Relaxed structures from a DFT study of interstitial F next to interstitial H in ZrO2 (P21/c)

They can include metastable forms, forms that only their symmetry keeps from distorting, and reference structures, such as a clean host or a free molecule. Many lattices were held, and may come from another functional. Learned potentials proposed many of the starting structures, and made any amorphous part.

A supercell with the defect (1 F, 1 H, 96 O and 48 Zr atoms, charge +1, net moment 1 μB), relaxed in HSE06:
146
Lattice="-4.2917 -10.4497 -5.2508 4.2917 -10.4497 5.2508 -11.1685 5.2249 5.2802" pbc="T T T"
Zr -3.375 -10.227 -3.721
O -4.961 -9.114 -2.722
O -4.481 -11.773 -2.508
O -4.488 -6.57 -2.497
O -2.627 -14.768 -1.842
O -7.785 -9.575 -1.804
O -2.604 -9.543 -1.842
O -2.614 -4.327 -1.827
Zr -6.051 -10.606 -1.502
Zr -6.05 -5.446 -1.515
Zr -3.802 -13.262 -1.101
Zr -8.971 -8.042 -1.077
Zr -3.79 -8.047 -1.092
O -2.105 -17.386 -0.785
O -2.089 -12.165 -0.797
O -7.242 -6.959 -0.792
O -12.403 -6.936 -0.778
O -2.09 -6.932 -0.784
O -0.225 -19.621 -0.119
O -5.389 -14.416 -0.098
O -0.218 -14.402 -0.136
O -10.53 -9.198 -0.102
O -5.338 -9.153 -0.111
O -0.216 -9.179 -0.128
O -10.535 -3.938 -0.119
O -5.379 -3.949 -0.114
O -0.227 -3.943 -0.114
O -4.894 -11.751 0.113
O -10.086 -6.48 0.134
O -4.922 -6.485 0.13
F -7.266 -10.903 0.463
O -3.043 -13.962 0.791
O -3.029 -8.739 0.801
O -13.347 -3.504 0.805
O -8.209 -3.497 0.797
O -3.053 -3.484 0.818
O -8.279 -8.626 0.864
Zr -1.333 -18.064 1.108
Zr -6.456 -12.904 1.081
Zr -1.329 -12.842 1.101
Zr -11.639 -7.613 1.121
Zr -6.496 -7.615 1.116
Zr -1.322 -7.623 1.099
Zr -11.64 -2.401 1.143
Zr -6.495 -2.385 1.097
Zr -1.327 -2.358 1.083
Zr -4.224 -15.462 1.533
Zr 0.917 -15.455 1.525
Zr -9.381 -10.218 1.55
Zr -4.243 -10.233 1.526
Zr 0.911 -10.23 1.523
Zr -9.396 -4.999 1.536
Zr -4.231 -5.012 1.523
Zr 0.897 -4.987 1.526
Zr -4.234 0.224 1.525
O -2.522 -16.564 1.842
O -2.538 -11.353 1.839
O -7.676 -6.095 1.836
O -2.526 -6.128 1.835
O -2.496 -0.828 1.8
O -12.831 -6.116 1.854
O -7.675 -0.89 1.852
O -7.955 -11.769 2.29
O -5.801 -14.309 2.499
O -0.65 -14.333 2.503
O -10.933 -9.124 2.506
O -5.839 -9.129 2.519
O -0.653 -9.11 2.507
O -10.96 -3.879 2.521
O -5.831 -3.893 2.52
O -0.697 -3.857 2.527
O -5.804 1.345 2.521
O -5.402 -11.768 2.732
O -5.356 -17.008 2.765
O -10.564 -11.784 2.782
O -0.203 -11.793 2.75
O -10.506 -6.575 2.769
O -5.364 -6.587 2.755
O -0.201 -6.567 2.753
O -5.346 -1.36 2.765
O -10.5 -1.343 2.776
O -8.622 -14.751 3.417
O -3.483 -14.782 3.432
O -3.495 -9.561 3.425
O 1.679 -9.553 3.421
O -8.584 -9.544 3.4
O -3.516 -4.386 3.427
O -8.64 -4.335 3.439
O -8.625 0.895 3.449
H -2.453 -2.861 3.592
Zr -6.928 -15.889 3.742
Zr -1.767 -10.664 3.726
Zr -6.944 -5.475 3.737
Zr -1.765 -5.488 3.732
Zr -6.913 -0.215 3.745
Zr -12.093 -10.667 3.758
Zr -6.864 -10.639 3.818
Zr -12.065 -5.448 3.751
Zr -12.067 -0.215 3.759
Zr -4.811 -2.894 4.135
O -2.747 -2.092 4.106
Zr -9.846 -13.276 4.17
Zr -4.67 -13.28 4.155
Zr 0.482 -13.28 4.154
Zr -9.819 -8.071 4.165
Zr -4.667 -8.052 4.168
Zr 0.483 -8.062 4.157
Zr -9.819 -2.83 4.178
Zr -9.827 2.4 4.178
O 2.198 -12.166 4.446
O -2.974 -12.157 4.467
O -8.154 -12.109 4.504
O -8.116 -6.954 4.48
O -2.955 -6.963 4.467
O -8.094 -1.722 4.481
O -1.087 -9.179 5.134
O -6.274 -3.977 5.147
O -6.225 -9.165 5.177
O -10.943 -11.717 5.41
O -5.789 -11.71 5.396
O -0.637 -11.713 5.378
O -10.93 -6.497 5.4
O -5.782 -6.495 5.392
O -0.63 -6.497 5.381
O -10.93 -1.26 5.402
O -5.751 -1.296 5.395
O -10.927 3.968 5.388
O -3.903 -3.501 5.98
O -9.046 -8.752 6.054
O -3.901 -8.728 6.069
O 1.234 -8.712 6.058
O -9.067 -3.499 6.077
O -9.063 1.729 6.071
Zr -7.347 -7.61 6.384
Zr -2.189 -7.622 6.372
Zr -7.373 -2.375 6.393
Zr -5.09 -10.22 6.819
Zr -5.096 -5 6.792
O -8.54 -11.351 7.119
O -8.543 -6.117 7.107
O -3.385 -6.104 7.089
O -8.571 -0.884 7.102
O -6.664 -9.098 7.791
O -6.666 -3.875 7.776
O -6.205 -6.556 8.016
Zr -7.778 -5.438 8.998
